Relaxed structures from a DFT study of the reaction O-H* + ZnEt2 → O-ZnEt* + C2H6 (first ligand exchange) on hydroxylated monoclinic HfO2(-111), with 2.3 terminal OH and 2.3 bridging OH per nm²

They can include metastable forms and reference structures, such as a clean host or a free molecule. Learned potentials proposed many of the starting structures, and made any amorphous part.

A slab (C4H22Hf36O78Zn), relaxed in r2SCAN+rVV10 with the first 45 atoms held:
141
Lattice="11.8704 0 0 -4.9449 11.0328 0 0 0 27.5" pbc="T T F"
H 5.751 0.775 6.004
H 0.148 4.439 6
H 6.411 8.122 6.001
O 6.536 0.742 6.556
O 0.933 4.409 6.553
O 7.196 8.091 6.554
H 7.313 2.317 6.789
H 1.708 5.995 6.787
H -3.897 9.674 6.787
O 7.827 3.063 7.194
O 2.221 6.74 7.193
O -3.384 10.418 7.194
O 10.59 0.437 7.717
O 4.985 4.115 7.717
O -0.62 7.793 7.717
O 4.18 0.523 7.891
O -1.425 4.201 7.891
O 4.84 7.878 7.891
O 1.743 1.992 8.309
Hf 9.5 2.307 8.263
O 8.008 5.67 8.308
Hf 3.895 5.984 8.263
O 2.403 9.348 8.307
Hf -1.71 9.662 8.263
Hf 6.26 0.164 8.485
O 8.253 0.694 8.528
Hf 3.756 2.563 8.468
Hf 0.655 3.841 8.484
O 2.648 4.372 8.528
Hf -1.849 6.241 8.467
Hf 6.92 7.519 8.484
O -2.957 8.05 8.527
Hf 4.416 9.918 8.467
Hf 0.508 0.409 8.787
Hf 6.774 4.087 8.787
Hf 1.168 7.764 8.787
O 5.817 2.115 9.188
O 0.213 5.793 9.187
O 6.478 9.47 9.187
O -0.555 2.245 9.378
O 5.71 5.923 9.378
O 0.105 9.6 9.378
O 8.502 3.201 9.728
O 2.897 6.879 9.728
O -2.708 10.556 9.728
O 3.698 2.773 10.439
O -1.9 6.446 10.434
O 4.359 10.122 10.43
O 6.611 0.152 10.782
O 1.019 3.832 10.8
O 7.272 7.502 10.79
O 0.205 0.299 10.936
O 6.465 3.982 10.947
O 0.868 7.65 10.941
Hf 5.488 1.98 11.301
Hf -0.113 5.654 11.29
Hf 6.154 9.332 11.292
Hf -0.266 2.279 11.543
Hf 0.392 9.633 11.54
O 4.221 0.407 11.607
O -1.378 4.091 11.604
Hf 5.993 5.962 11.59
O 4.88 7.771 11.602
O 9.63 1.686 11.675
Hf 8.509 3.5 11.748
O 4.015 5.358 11.707
O -1.583 9.026 11.676
Hf -2.699 10.839 11.75
Hf 2.918 7.182 11.75
Hf 8.362 0.127 11.97
Hf 2.769 3.778 12.007
Hf -2.854 7.47 11.984
O 8.044 5.475 12.345
O 2.429 9.158 12.342
O 1.768 1.781 12.355
O 7.236 1.958 12.495
O 1.632 5.635 12.532
O -3.981 9.301 12.503
O 5.214 10.363 12.837
O 4.532 2.965 12.867
O -1.051 6.658 12.854
O -0.272 2.559 13.576
O 6.006 6.261 13.607
O 0.375 9.888 13.57
O 8.818 3.521 13.909
O 3.21 7.249 13.944
O -2.408 10.852 13.911
O 8.032 0.007 14.054
O 2.396 3.632 14.114
O -3.166 7.348 14.08
Hf 1.478 1.661 14.495
Hf 7.72 5.362 14.492
Hf 2.13 9.059 14.494
Hf 1.995 5.636 14.72
O 5.607 1.362 14.752
Hf 7.594 1.929 14.798
O 0.02 5.082 14.848
Hf -1.117 6.894 14.809
O 6.252 8.767 14.788
Hf -3.622 9.276 14.815
Hf 5.155 10.598 14.793
Hf 4.5 3.157 14.857
O 0.244 0.099 14.995
Hf -1.265 3.472 15.032
O 6.516 3.755 14.983
O 0.903 7.458 14.99
Hf -0.604 10.801 15.045
O 4.088 5.213 15.18
Hf 4.997 7.214 15.17
O 9.674 1.588 15.414
O -1.542 8.913 15.427
O 3.909 9.104 15.54
O 3.246 1.601 15.568
O -2.336 5.338 15.558
O 0.422 2.683 16.117
O 6.769 6.364 16.076
O 1.078 10.054 16.103
H 0.98 3.356 16.541
H 7.264 7.084 16.537
H 1.6 10.807 16.496
O 7.329 1.29 16.714
O 2.035 5.265 16.78
O -3.887 8.713 16.754
H 5.041 2.658 17.152
Zn 4.13 5.218 17.229
H 8.117 1.26 17.263
H 5.162 7.995 17.316
H -3.09 8.699 17.289
H 1.39 5.658 17.372
H 2.563 8.145 17.617
C 4.533 7.184 17.727
C 4.823 3.471 17.87
H 6.886 4.167 17.993
C 3.294 7.824 18.362
H 4.07 3.013 18.52
H 5.214 6.829 18.516
C 6.129 3.714 18.639
H 6.55 2.788 19.042
H 2.788 7.115 19.025
H 3.539 8.703 18.967
H 5.972 4.4 19.475

A slab (C4H22Hf36O78Zn), relaxed in r2SCAN+rVV10 with the first 45 atoms held:
141
Lattice="11.8704 0 0 -4.9449 11.0328 0 0 0 27.5" pbc="T T F"
H 5.751 0.775 6.004
H 0.148 4.439 6
H 6.411 8.122 6.001
O 6.536 0.742 6.556
O 0.933 4.409 6.553
O 7.196 8.091 6.554
H 7.313 2.317 6.789
H 1.708 5.995 6.787
H -3.897 9.674 6.787
O 7.827 3.063 7.194
O 2.221 6.74 7.193
O -3.384 10.418 7.194
O 10.59 0.437 7.717
O 4.985 4.115 7.717
O -0.62 7.793 7.717
O 4.18 0.523 7.891
O -1.425 4.201 7.891
O 4.84 7.878 7.891
O 1.743 1.992 8.309
Hf 9.5 2.307 8.263
O 8.008 5.67 8.308
Hf 3.895 5.984 8.263
O 2.403 9.348 8.307
Hf -1.71 9.662 8.263
Hf 6.26 0.164 8.485
O 8.253 0.694 8.528
Hf 3.756 2.563 8.468
Hf 0.655 3.841 8.484
O 2.648 4.372 8.528
Hf -1.849 6.241 8.467
Hf 6.92 7.519 8.484
O -2.957 8.05 8.527
Hf 4.416 9.918 8.467
Hf 0.508 0.409 8.787
Hf 6.774 4.087 8.787
Hf 1.168 7.764 8.787
O 5.817 2.115 9.188
O 0.213 5.793 9.187
O 6.478 9.47 9.187
O -0.555 2.245 9.378
O 5.71 5.923 9.378
O 0.105 9.6 9.378
O 8.502 3.201 9.728
O 2.897 6.879 9.728
O -2.708 10.556 9.728
O 3.698 2.775 10.439
O -1.899 6.445 10.434
O 4.359 10.123 10.43
O 6.611 0.152 10.782
O 1.019 3.832 10.8
O 7.272 7.502 10.79
O 0.205 0.299 10.936
O 6.465 3.982 10.947
O 0.868 7.65 10.941
Hf 5.487 1.981 11.302
Hf -0.112 5.654 11.29
Hf 6.154 9.332 11.292
Hf -0.266 2.28 11.542
Hf 0.392 9.633 11.54
O 4.221 0.407 11.606
O -1.378 4.091 11.604
Hf 5.993 5.962 11.589
O 4.88 7.771 11.601
O 9.63 1.686 11.675
Hf 8.509 3.499 11.748
O 4.016 5.358 11.708
O -1.583 9.026 11.676
Hf -2.699 10.838 11.749
Hf 2.919 7.182 11.75
Hf 8.361 0.128 11.971
Hf 2.77 3.778 12.009
Hf -2.854 7.469 11.984
O 8.044 5.475 12.345
O 2.43 9.158 12.342
O 1.769 1.781 12.354
O 7.236 1.958 12.495
O 1.633 5.635 12.532
O -3.981 9.3 12.503
O 5.214 10.363 12.837
O 4.532 2.964 12.87
O -1.05 6.658 12.853
O -0.272 2.559 13.575
O 6.008 6.265 13.605
O 0.376 9.889 13.57
O 8.818 3.52 13.91
O 3.21 7.25 13.944
O -2.408 10.849 13.909
O 8.032 0.007 14.056
O 2.396 3.633 14.116
O -3.165 7.348 14.08
Hf 1.478 1.66 14.492
Hf 7.72 5.361 14.493
Hf 2.132 9.06 14.494
Hf 1.996 5.637 14.722
O 5.608 1.364 14.758
Hf 7.594 1.93 14.8
O 0.02 5.082 14.845
Hf -1.116 6.893 14.809
O 6.252 8.767 14.787
Hf -3.621 9.275 14.814
Hf 5.156 10.597 14.794
Hf 4.498 3.157 14.863
O 0.244 0.099 14.995
Hf -1.264 3.472 15.031
O 6.515 3.757 14.981
O 0.903 7.458 14.99
Hf -0.604 10.801 15.044
O 4.092 5.216 15.177
Hf 4.999 7.212 15.166
O 9.676 1.587 15.413
O -1.542 8.913 15.427
O 3.91 9.103 15.542
O 3.244 1.596 15.56
O -2.335 5.339 15.557
O 0.424 2.685 16.116
O 6.768 6.364 16.077
O 1.079 10.056 16.104
H 0.98 3.364 16.534
H 7.263 7.087 16.535
H 1.599 10.807 16.498
O 7.334 1.304 16.72
O 2.035 5.26 16.778
O -3.888 8.71 16.753
H 5.12 2.67 17.143
Zn 4.147 5.212 17.23
H 8.127 1.262 17.26
H 5.148 7.983 17.315
H -3.091 8.697 17.29
H 1.389 5.643 17.375
H 2.547 8.11 17.608
C 4.527 7.172 17.738
C 4.658 3.392 17.843
H 2.701 2.43 17.997
C 3.279 7.809 18.359
H 5.518 3.59 18.496
H 5.209 6.836 18.533
C 3.56 2.668 18.628
H 2.78 7.104 19.031
H 3.514 8.699 18.951
H 3.911 1.725 19.062
H 3.193 3.285 19.452

A slab (C4H22Hf36O78Zn), relaxed in r2SCAN+rVV10 with the first 45 atoms held:
141
Lattice="11.8704 0 0 -4.9449 11.0328 0 0 0 27.5" pbc="T T F"
H 5.751 0.775 6.004
H 0.148 4.439 6
H 6.411 8.122 6.001
O 6.536 0.742 6.556
O 0.933 4.409 6.553
O 7.196 8.091 6.554
H 7.313 2.317 6.789
H 1.708 5.995 6.787
H -3.897 9.674 6.787
O 7.827 3.063 7.194
O 2.221 6.74 7.193
O -3.384 10.418 7.194
O 10.59 0.437 7.717
O 4.985 4.115 7.717
O -0.62 7.793 7.717
O 4.18 0.523 7.891
O -1.425 4.201 7.891
O 4.84 7.878 7.891
O 1.743 1.992 8.309
Hf 9.5 2.307 8.263
O 8.008 5.67 8.308
Hf 3.895 5.984 8.263
O 2.403 9.348 8.307
Hf -1.71 9.662 8.263
Hf 6.26 0.164 8.485
O 8.253 0.694 8.528
Hf 3.756 2.563 8.468
Hf 0.655 3.841 8.484
O 2.648 4.372 8.528
Hf -1.849 6.241 8.467
Hf 6.92 7.519 8.484
O -2.957 8.05 8.527
Hf 4.416 9.918 8.467
Hf 0.508 0.409 8.787
Hf 6.774 4.087 8.787
Hf 1.168 7.764 8.787
O 5.817 2.115 9.188
O 0.213 5.793 9.187
O 6.478 9.47 9.187
O -0.555 2.245 9.378
O 5.71 5.923 9.378
O 0.105 9.6 9.378
O 8.502 3.201 9.728
O 2.897 6.879 9.728
O -2.708 10.556 9.728
O 3.698 2.774 10.439
O -1.9 6.445 10.434
O 4.359 10.121 10.43
O 6.61 0.151 10.782
O 1.018 3.832 10.799
O 7.272 7.502 10.79
O 0.205 0.299 10.936
O 6.465 3.982 10.946
O 0.868 7.649 10.941
Hf 5.487 1.98 11.301
Hf -0.112 5.654 11.29
Hf 6.154 9.331 11.292
Hf -0.266 2.28 11.543
Hf 0.392 9.633 11.541
O 4.221 0.407 11.606
O -1.378 4.092 11.604
Hf 5.993 5.961 11.587
O 4.88 7.771 11.603
O 9.63 1.686 11.675
Hf 8.509 3.5 11.747
O 4.016 5.358 11.706
O -1.583 9.026 11.676
Hf -2.699 10.839 11.75
Hf 2.918 7.181 11.752
Hf 8.361 0.128 11.97
Hf 2.769 3.78 12.007
Hf -2.854 7.47 11.983
O 8.042 5.475 12.346
O 2.429 9.156 12.343
O 1.769 1.782 12.355
O 7.236 1.959 12.494
O 1.632 5.634 12.532
O -3.981 9.3 12.503
O 5.215 10.364 12.835
O 4.533 2.968 12.867
O -1.052 6.656 12.854
O -0.27 2.561 13.576
O 6.005 6.26 13.607
O 0.375 9.891 13.57
O 8.819 3.521 13.91
O 3.213 7.243 13.945
O -2.408 10.851 13.91
O 8.032 0.008 14.053
O 2.4 3.636 14.115
O -3.166 7.347 14.079
Hf 1.478 1.66 14.494
Hf 7.723 5.36 14.492
Hf 2.13 9.058 14.496
Hf 1.998 5.635 14.73
O 5.606 1.365 14.754
Hf 7.594 1.929 14.799
Hf -1.116 6.894 14.809
O 6.252 8.766 14.783
Hf -3.621 9.276 14.813
Hf 5.154 10.598 14.792
Hf 4.499 3.162 14.857
O 0.021 5.082 14.852
O 0.244 0.098 14.994
Hf -1.264 3.471 15.033
O 6.516 3.757 14.982
O 0.901 7.458 14.985
Hf -0.603 10.803 15.044
O 4.09 5.215 15.204
Hf 5.005 7.208 15.162
O 9.675 1.588 15.412
O -1.544 8.913 15.426
O 3.907 9.104 15.534
O 3.245 1.602 15.565
O -2.335 5.338 15.559
O 0.423 2.682 16.117
O 6.772 6.364 16.076
O 1.077 10.054 16.102
H 0.984 3.353 16.539
H 7.264 7.092 16.532
H 1.599 10.806 16.495
O 7.331 1.286 16.712
O 2.033 5.268 16.785
O -3.893 8.708 16.752
H 4.979 2.689 17.118
H 8.118 1.252 17.261
Zn 4.151 5.258 17.271
H 5.091 8.035 17.258
H -3.097 8.695 17.29
H 1.361 5.619 17.374
C 4.521 7.227 17.754
C 4.772 3.467 17.879
H 3.558 7.712 17.952
H 6.86 4.047 18.138
H 3.974 3.001 18.469
C 6.06 3.566 18.707
H 6.267 6.567 18.893
H 6.425 2.582 19.015
C 5.292 7.022 19.074
H 5.903 4.163 19.608
H 5.46 7.97 19.595
H 4.754 6.365 19.761

A slab (C4H22Hf36O78Zn), relaxed in r2SCAN+rVV10 with the first 45 atoms held:
141
Lattice="11.8704 0 0 -4.9449 11.0328 0 0 0 27.5" pbc="T T F"
H 5.751 0.775 6.004
H 0.148 4.439 6
H 6.411 8.122 6.001
O 6.536 0.742 6.556
O 0.933 4.409 6.553
O 7.196 8.091 6.554
H 7.313 2.317 6.789
H 1.708 5.995 6.787
H -3.897 9.674 6.787
O 7.827 3.063 7.194
O 2.221 6.74 7.193
O -3.384 10.418 7.194
O 10.59 0.437 7.717
O 4.985 4.115 7.717
O -0.62 7.793 7.717
O 4.18 0.523 7.891
O -1.425 4.201 7.891
O 4.84 7.878 7.891
O 1.743 1.992 8.309
Hf 9.5 2.307 8.263
O 8.008 5.67 8.308
Hf 3.895 5.984 8.263
O 2.403 9.348 8.307
Hf -1.71 9.662 8.263
Hf 6.26 0.164 8.485
O 8.253 0.694 8.528
Hf 3.756 2.563 8.468
Hf 0.655 3.841 8.484
O 2.648 4.372 8.528
Hf -1.849 6.241 8.467
Hf 6.92 7.519 8.484
O -2.957 8.05 8.527
Hf 4.416 9.918 8.467
Hf 0.508 0.409 8.787
Hf 6.774 4.087 8.787
Hf 1.168 7.764 8.787
O 5.817 2.116 9.188
O 0.213 5.793 9.187
O 6.478 9.47 9.187
O -0.556 2.245 9.378
O 5.71 5.923 9.378
O 0.104 9.6 9.378
O 8.502 3.201 9.728
O 2.897 6.879 9.728
O -2.708 10.556 9.728
O 3.699 2.767 10.432
O -1.902 6.449 10.432
O 4.362 10.123 10.44
O 6.618 0.142 10.793
O 1.01 3.827 10.783
O 7.27 7.519 10.793
O 0.205 0.293 10.943
O 6.467 3.979 10.942
O 0.865 7.655 10.938
Hf 5.494 1.976 11.293
Hf -0.111 5.656 11.293
Hf 6.143 9.338 11.308
Hf -0.267 2.277 11.541
Hf 0.391 9.631 11.544
O 4.223 0.411 11.605
O -1.38 4.092 11.604
Hf 5.993 5.966 11.573
O 4.88 7.768 11.61
O 9.631 1.676 11.682
Hf 8.51 3.495 11.741
O 4.023 5.357 11.689
O -1.594 9.038 11.672
Hf -2.698 10.851 11.749
Hf 2.911 7.17 11.759
Hf 8.371 0.113 11.998
Hf 2.756 3.795 11.98
Hf -2.851 7.473 11.977
O 1.775 1.791 12.346
O 8.038 5.483 12.324
O 2.426 9.142 12.361
O 7.239 1.952 12.497
O 1.633 5.631 12.502
O -3.985 9.305 12.544
O 4.541 2.992 12.838
O -1.056 6.686 12.843
O 5.212 10.328 12.886
O -0.264 2.556 13.561
O 5.997 6.254 13.609
O 0.359 9.881 13.576
O 8.807 3.539 13.891
O -2.392 10.878 13.911
O 3.212 7.189 13.954
O 2.42 3.654 14.075
O -3.174 7.345 14.08
O 3.072 11.028 14.08
Hf 1.472 1.686 14.498
Hf 7.744 5.347 14.466
Hf 2.121 9.034 14.501
O 5.59 1.381 14.738
O 0 5.081 14.719
Hf 7.584 1.937 14.784
Hf 4.49 3.199 14.799
Hf 1.992 5.601 14.797
Hf -1.105 6.89 14.805
Hf -3.598 9.285 14.776
O 6.259 8.755 14.941
Hf 5.136 10.615 14.87
O 0.258 0.097 14.954
Hf -1.257 3.494 15.009
O 6.502 3.758 14.952
O 0.897 7.452 15.007
Hf -0.598 10.827 15.043
Hf 4.989 7.126 15.167
O 9.653 1.616 15.341
O 4.061 5.198 15.389
O -1.584 8.933 15.435
O 3.887 9.051 15.528
O 3.255 1.656 15.576
O -2.326 5.342 15.551
O 0.403 2.718 16.085
O 6.785 6.262 16.068
O 1.072 10.066 16.101
H 0.919 3.458 16.499
H 1.596 10.816 16.492
H 7.31 6.921 16.557
O 7.325 1.325 16.712
O 1.695 5.03 16.729
O 7.958 8.699 16.792
H 10.366 0.643 17.137
H 8.104 1.27 17.273
H 2.471 4.988 17.294
H 4.557 6.437 17.272
Zn 5.906 8.983 17.255
H -3.167 8.782 17.393
H 0.925 0.37 17.697
C 4.843 7.355 17.82
H 2.9 8.361 17.841
C 5.74 10.877 17.814
C 0.137 0.291 18.449
H 5.546 6.911 18.538
C 3.59 7.876 18.536
H 4.946 10.833 18.572
H 0.056 1.274 18.923
H 3.039 7.078 19.044
H -4.464 10.621 19.214
H 3.848 8.62 19.293

A slab (C2H16Hf36O78Zn), relaxed in r2SCAN+rVV10 with the first 45 atoms held:
133
Lattice="11.8704 0 0 -4.9449 11.0328 0 0 0 27.5" pbc="T T F"
H 5.751 0.775 6.004
H 0.148 4.439 6
H 6.411 8.122 6.001
O 6.536 0.742 6.556
O 0.933 4.409 6.553
O 7.196 8.091 6.554
H 7.313 2.317 6.789
H 1.708 5.995 6.787
H -3.897 9.674 6.787
O 7.827 3.063 7.194
O 2.221 6.74 7.193
O -3.384 10.418 7.194
O 10.59 0.437 7.717
O 4.985 4.115 7.717
O -0.62 7.793 7.717
O 4.18 0.523 7.891
O -1.425 4.201 7.891
O 4.84 7.878 7.891
O 1.743 1.992 8.309
Hf 9.5 2.307 8.263
O 8.008 5.67 8.308
Hf 3.895 5.984 8.263
O 2.403 9.348 8.307
Hf -1.71 9.662 8.263
Hf 6.26 0.164 8.485
O 8.253 0.694 8.528
Hf 3.756 2.563 8.468
Hf 0.655 3.841 8.484
O 2.648 4.372 8.528
Hf -1.849 6.241 8.467
Hf 6.92 7.519 8.484
O -2.957 8.05 8.527
Hf 4.416 9.918 8.467
Hf 0.508 0.409 8.787
Hf 6.774 4.087 8.787
Hf 1.168 7.764 8.787
O 5.817 2.115 9.188
O 0.213 5.793 9.187
O 6.478 9.47 9.187
O -0.555 2.245 9.378
O 5.71 5.923 9.378
O 0.105 9.6 9.378
O 8.502 3.201 9.728
O 2.897 6.879 9.728
O -2.708 10.556 9.728
O 3.701 2.771 10.435
O -1.908 6.442 10.434
O 4.361 10.127 10.437
O 6.618 0.154 10.788
O 1.009 3.822 10.788
O 7.272 7.507 10.786
O 0.206 0.298 10.941
O 6.47 3.977 10.938
O 0.863 7.653 10.938
Hf 5.49 1.977 11.295
Hf -0.114 5.654 11.296
Hf 6.151 9.335 11.3
Hf -0.266 2.273 11.548
Hf 5.996 5.956 11.545
Hf 0.393 9.635 11.539
O 4.224 0.413 11.602
O -1.379 4.089 11.619
O 4.882 7.77 11.613
O 9.624 1.682 11.682
Hf 8.513 3.5 11.748
O 4.022 5.358 11.683
O -1.583 9.035 11.679
Hf 2.905 7.174 11.755
Hf -2.695 10.849 11.76
Hf 8.364 0.115 11.993
Hf 2.756 3.793 11.988
Hf -2.851 7.475 11.985
O 1.776 1.791 12.358
O 8.031 5.474 12.353
O 2.424 9.153 12.35
O 7.236 1.955 12.511
O 1.632 5.625 12.502
O -3.975 9.306 12.51
O -1.062 6.679 12.844
O 4.549 2.995 12.851
O 5.21 10.357 12.86
O -0.271 2.526 13.577
O 5.986 6.229 13.576
O 0.377 9.914 13.567
O 8.804 3.532 13.914
O 3.198 7.199 13.921
O -2.395 10.878 13.935
O 2.428 3.653 14.087
O -3.187 7.337 14.082
O 3.088 11.027 14.094
Hf 1.486 1.671 14.518
Hf 7.735 5.371 14.51
Hf 2.096 9.039 14.512
O -0.01 5.061 14.734
O 5.615 1.405 14.776
Hf 7.596 1.95 14.772
Hf 4.495 3.208 14.816
Hf 1.986 5.599 14.8
Hf -1.116 6.883 14.808
O 6.245 8.753 14.769
Hf -3.614 9.285 14.81
Hf 5.156 10.568 14.83
O 0.244 0.096 15.009
Hf -1.25 3.467 15.028
O 6.506 3.788 14.98
Hf 4.999 7.144 15.036
O 0.894 7.428 14.978
Hf -0.555 10.805 15.076
O 9.655 1.582 15.399
O 4.059 5.244 15.409
O -1.553 8.907 15.407
O 3.274 1.661 15.588
O -2.344 5.337 15.574
O 3.891 9.027 15.582
O 0.418 2.71 16.102
O 6.68 6.391 16.1
O 1.076 10.021 16.066
H 0.93 3.459 16.504
H 7.194 7.143 16.5
O 1.694 5.026 16.731
O 7.969 8.686 16.736
O 7.364 1.536 16.807
H 8.145 1.791 17.311
H 2.481 4.986 17.281
H -3.112 8.635 17.279
Zn 2.321 10.56 17.369
H 5.382 9.771 17.552
H 10.133 0.486 17.788
C 5.066 10.541 18.267
C 3.637 10.295 18.771
H 5.806 10.501 19.074
H 3.561 9.292 19.197
H 3.41 10.99 19.586

A slab (C2H16Hf36O78Zn), relaxed in r2SCAN+rVV10 with the first 45 atoms held:
133
Lattice="11.8704 0 0 -4.9449 11.0328 0 0 0 27.5" pbc="T T F"
H 5.751 0.775 6.004
H 0.148 4.439 6
H 6.411 8.122 6.001
O 6.536 0.742 6.556
O 0.933 4.409 6.553
O 7.196 8.091 6.554
H 7.313 2.317 6.789
H 1.708 5.995 6.787
H -3.897 9.674 6.787
O 7.827 3.063 7.194
O 2.221 6.74 7.193
O -3.384 10.418 7.194
O 10.59 0.437 7.717
O 4.985 4.115 7.717
O -0.62 7.793 7.717
O 4.18 0.523 7.891
O -1.425 4.201 7.891
O 4.84 7.878 7.891
O 1.743 1.992 8.309
Hf 9.5 2.307 8.263
O 8.008 5.67 8.308
Hf 3.895 5.984 8.263
O 2.403 9.348 8.307
Hf -1.71 9.662 8.263
Hf 6.26 0.164 8.485
O 8.253 0.694 8.528
Hf 3.756 2.563 8.468
Hf 0.655 3.841 8.484
O 2.648 4.372 8.528
Hf -1.849 6.241 8.467
Hf 6.92 7.519 8.484
O -2.957 8.05 8.527
Hf 4.416 9.918 8.467
Hf 0.508 0.409 8.787
Hf 6.774 4.087 8.787
Hf 1.168 7.764 8.787
O 5.817 2.115 9.188
O 0.213 5.793 9.187
O 6.478 9.47 9.187
O -0.555 2.245 9.378
O 5.71 5.923 9.378
O 0.105 9.6 9.378
O 8.502 3.201 9.728
O 2.897 6.879 9.728
O -2.708 10.556 9.728
O 3.697 2.763 10.434
O -1.905 6.444 10.434
O 4.363 10.129 10.436
O 6.613 0.146 10.79
O 1.007 3.825 10.786
O 7.276 7.513 10.785
O 0.205 0.298 10.94
O 6.468 3.975 10.938
O 0.866 7.654 10.94
Hf 5.492 1.977 11.297
Hf -0.112 5.654 11.295
Hf 6.148 9.334 11.296
Hf -0.27 2.277 11.55
Hf 5.999 5.956 11.536
Hf 0.393 9.629 11.548
O 4.225 0.411 11.621
O -1.38 4.091 11.618
O 4.883 7.77 11.599
O 9.627 1.68 11.684
O 4.022 5.358 11.678
O -1.59 9.037 11.677
Hf -2.698 10.853 11.749
Hf 8.511 3.499 11.758
Hf 2.91 7.172 11.758
Hf 8.361 0.117 11.991
Hf 2.754 3.796 11.985
Hf -2.85 7.468 11.985
O 8.03 5.476 12.349
O 1.765 1.793 12.357
O 2.435 9.148 12.358
O 7.239 1.951 12.503
O 1.63 5.627 12.505
O -3.978 9.309 12.522
O 4.543 3.002 12.843
O -1.054 6.684 12.845
O 5.212 10.35 12.859
O -0.285 2.536 13.584
O 5.986 6.245 13.557
O 0.382 9.874 13.578
O 8.806 3.53 13.932
O 3.201 7.2 13.929
O -2.408 10.878 13.918
O 2.416 3.654 14.081
O -3.174 7.351 14.084
O 3.085 11.01 14.089
Hf 1.468 1.688 14.516
Hf 7.701 5.374 14.527
Hf 2.145 9.027 14.516
O 5.595 1.382 14.73
O -0.021 5.071 14.744
Hf 7.591 1.926 14.805
Hf 4.489 3.205 14.807
Hf 1.988 5.605 14.803
Hf -1.108 6.891 14.807
O 6.279 8.764 14.802
Hf -3.615 9.293 14.776
Hf 5.154 10.567 14.823
O 0.251 0.098 15.016
Hf -1.266 3.47 15.044
O 6.497 3.752 14.973
O 0.902 7.449 15.01
Hf -0.589 10.822 15.03
Hf 5.045 7.124 15.065
O 9.664 1.565 15.412
O 4.046 5.228 15.397
O -1.553 8.933 15.415
O 3.262 1.658 15.574
O -2.359 5.374 15.591
O 3.931 9.019 15.583
O 6.657 6.339 16.042
O 0.418 2.717 16.102
O 1.08 10.067 16.102
H 0.929 3.471 16.502
H 1.592 10.815 16.506
O 7.29 1.362 16.735
O 1.692 5.015 16.73
O -3.788 8.77 16.831
H 8.065 1.353 17.304
H 2.477 4.967 17.28
H -2.966 9.02 17.269
Zn 7.779 6.908 17.491
H 9.423 4.297 18.057
H 7.705 3.987 18.279
C 8.585 4.438 18.746
C 8.374 5.925 19.054
H -2.584 6.36 19.472
H 8.809 3.859 19.648
H 7.608 6.039 19.828

A slab (C2H16Hf36O78Zn), relaxed in r2SCAN+rVV10 with the first 45 atoms held:
133
Lattice="11.8704 0 0 -4.9449 11.0328 0 0 0 27.5" pbc="T T F"
H 5.751 0.775 6.004
H 0.148 4.439 6
H 6.411 8.122 6.001
O 6.536 0.742 6.556
O 0.933 4.409 6.553
O 7.196 8.091 6.554
H 7.313 2.317 6.789
H 1.708 5.995 6.787
H -3.897 9.674 6.787
O 7.827 3.063 7.194
O 2.221 6.74 7.193
O -3.384 10.418 7.194
O 10.59 0.437 7.717
O 4.985 4.115 7.717
O -0.62 7.793 7.717
O 4.18 0.523 7.891
O -1.425 4.201 7.891
O 4.84 7.878 7.891
O 1.743 1.992 8.309
Hf 9.5 2.307 8.263
O 8.008 5.67 8.308
Hf 3.895 5.984 8.263
O 2.403 9.348 8.307
Hf -1.71 9.662 8.263
Hf 6.26 0.164 8.485
O 8.253 0.694 8.528
Hf 3.756 2.563 8.468
Hf 0.655 3.841 8.484
O 2.648 4.372 8.528
Hf -1.849 6.241 8.467
Hf 6.92 7.519 8.484
O -2.957 8.05 8.527
Hf 4.416 9.918 8.467
Hf 0.508 0.409 8.787
Hf 6.774 4.087 8.787
Hf 1.168 7.764 8.787
O 5.817 2.115 9.188
O 0.213 5.793 9.187
O 6.478 9.47 9.187
O -0.555 2.245 9.378
O 5.71 5.923 9.378
O 0.105 9.6 9.378
O 8.502 3.201 9.728
O 2.897 6.879 9.728
O -2.708 10.556 9.728
O 3.702 2.774 10.436
O -1.908 6.441 10.433
O 4.36 10.121 10.434
O 6.616 0.157 10.785
O 1.008 3.824 10.79
O 7.272 7.502 10.786
O 0.206 0.299 10.94
O 6.47 3.976 10.94
O 0.863 7.652 10.938
Hf 5.488 1.979 11.297
Hf -0.113 5.654 11.297
Hf 6.153 9.331 11.295
Hf -0.268 2.273 11.548
Hf 5.995 5.954 11.55
Hf 0.393 9.633 11.537
O 4.222 0.415 11.6
O -1.38 4.089 11.621
O 4.885 7.769 11.619
O 9.62 1.681 11.677
Hf 8.512 3.498 11.75
O 4.021 5.358 11.684
O -1.583 9.035 11.679
Hf 2.905 7.176 11.758
Hf -2.696 10.85 11.759
Hf 8.36 0.113 11.986
Hf 2.756 3.795 11.991
Hf -2.851 7.474 11.984
O 2.425 9.154 12.349
O 1.774 1.793 12.358
O 8.031 5.471 12.358
O 7.232 1.954 12.521
O 1.634 5.628 12.503
O -3.975 9.304 12.505
O -1.062 6.68 12.842
O 5.211 10.362 12.846
O 4.552 2.995 12.858
O -0.279 2.518 13.578
O 5.981 6.212 13.583
O 0.38 9.919 13.558
O 8.801 3.523 13.919
O 3.2 7.206 13.931
O -2.404 10.877 13.929
O 2.425 3.655 14.088
O -3.189 7.332 14.081
O 3.091 11.027 14.085
Hf 1.484 1.672 14.517
Hf 7.734 5.365 14.515
Hf 2.095 9.05 14.526
O -0.01 5.058 14.727
O 6.244 8.748 14.743
O 5.617 1.408 14.799
Hf 7.595 1.937 14.777
Hf 4.493 3.212 14.823
Hf 1.986 5.603 14.805
Hf -1.116 6.882 14.806
Hf -3.617 9.282 14.804
Hf 5.157 10.567 14.809
O 0.241 0.094 15.01
Hf -1.25 3.466 15.031
O 6.515 3.775 15.017
Hf 4.999 7.147 15.042
O 0.892 7.429 14.972
Hf -0.56 10.802 15.066
O 9.656 1.577 15.416
O 4.057 5.243 15.413
O -1.56 8.906 15.397
O 3.27 1.663 15.584
O -2.343 5.335 15.574
O 3.906 9.047 15.593
O 1.052 10.016 16.044
O 0.42 2.712 16.101
O 6.684 6.395 16.1
H 0.932 3.46 16.506
H 7.195 7.148 16.501
O 1.681 5.035 16.734
O 7.955 8.696 16.731
O 7.412 1.422 16.83
H 8.224 1.681 17.281
H 2.45 5.033 17.311
H -3.13 8.649 17.284
Zn 2.192 10.578 17.479
H 3.289 7.754 17.912
H 1.721 7.791 18.693
C 2.764 8.094 18.811
C 2.908 9.609 18.997
H 3.963 9.872 19.127
H 3.176 7.532 19.655
H 2.405 9.926 19.915
